Relaxed crystal structures

V4SiSb2 (I4/mcm), no spin, relaxed in r2SCAN:
{"group": "I4/mcm", "cell": {"a": 9.858, "c": 4.645}, "sites": [["V", "16k", 0.0837, 0.2041, 0], ["Si", "4a", 0, 0, 0.25], ["Sb", "8h", 0.1432, 0.6432, 0]]}

V5SiSb2 (I4/mcm), relaxed in r2SCAN:
{"group": "I4/mcm", "cell": {"a": 10.126, "c": 4.912}, "sites": [["V", "16k", 0.0723, 0.2109, 0], ["V", "4b", 0, 0.5, 0.25], ["Si", "4a", 0, 0, 0.25], ["Sb", "8h", 0.166, 0.666, 0]]}

V5Sn2Si (I4/mcm), relaxed in r2SCAN:
{"group": "I4/mcm", "cell": {"a": 10.232, "c": 4.859}, "sites": [["V", "16k", 0.0706, 0.2105, 0], ["V", "4b", 0, 0.5, 0.25], ["Si", "4a", 0, 0, 0.25], ["Sn", "8h", 0.1676, 0.6676, 0]]}

V5Ge2Si (I4/mcm), relaxed in r2SCAN:
{"group": "I4/mcm", "cell": {"a": 9.516, "c": 4.745}, "sites": [["V", "16k", 0.0744, 0.2219, 0], ["V", "4b", 0, 0.5, 0.25], ["Si", "4a", 0, 0, 0.25], ["Ge", "8h", 0.1657, 0.6657, 0]]}

TiV4SiSb2 (I4/mcm), relaxed in r2SCAN:
{"group": "I4/mcm", "cell": {"a": 10.152, "c": 4.95}, "sites": [["V", "16k", 0.0691, 0.2103, 0], ["Ti", "4b", 0, 0.5, 0.25], ["Si", "4a", 0, 0, 0.25], ["Sb", "8h", 0.1691, 0.6691, 0]]}

V4GaSiSb2 (I4/mcm), relaxed in r2SCAN:
{"group": "I4/mcm", "cell": {"a": 10.612, "c": 4.77}, "sites": [["V", "16k", 0.0685, 0.2007, 0], ["Ga", "4b", 0, 0.5, 0.25], ["Si", "4a", 0, 0, 0.25], ["Sb", "8h", 0.1724, 0.6724, 0]]}

V5Ge2Si (I4/mcm), relaxed in r2SCAN:
{"group": "I4/mcm", "cell": {"a": 6.246, "c": 11.119}, "sites": [["V", "4c", 0, 0, 0], ["V", "16l", 0.1639, 0.6639, 0.1571], ["Si", "4a", 0, 0, 0.25], ["Ge", "8h", 0.3624, 0.8624, 0]]}

V5Ge2Si (I4/mcm), no spin, relaxed in r2SCAN:
{"group": "I4/mcm", "cell": {"a": 9.488, "c": 4.728}, "sites": [["V", "16k", 0.0734, 0.2216, 0], ["V", "4b", 0, 0.5, 0.25], ["Si", "4a", 0, 0, 0.25], ["Ge", "8h", 0.1663, 0.6663, 0]]}
